Relaxed point defects in WNi3P12 (R-3)

Each is one defect in a periodic cell, named by the atoms that it adds and removes. Nearby atoms may have rearranged, and its site needn't be the most stable one. Unless it was free, the lattice is the bulk crystal's, which may come from another functional.

One interstitial He atom (HeNi3P12W, net moment 0.4 μB), relaxed in r2SCAN with the lattice free:
17
Lattice="0 0 6.8037 5.6483 -3.261 -2.2679 5.6483 3.2611 2.2679" pbc="T T T"
P 4.735 -1.176 -0.177
P 8.391 -0.48 0.818
W 5.553 -3.078 1.003
P 4.723 0.678 1.188
P 1.962 -0.06 2.091
P 6.792 -1.419 2.183
P 7.533 1.341 3.086
Ni 5.553 0.183 3.271
P 3.574 -0.976 3.456
He 5.554 -3.079 4.405
P 4.315 1.784 4.359
P 9.145 0.425 4.451
P 6.385 -0.312 5.354
Ni 2.729 -1.448 5.539
Ni 8.378 -1.448 5.539
P 2.716 0.846 5.723
P 6.372 1.542 6.719
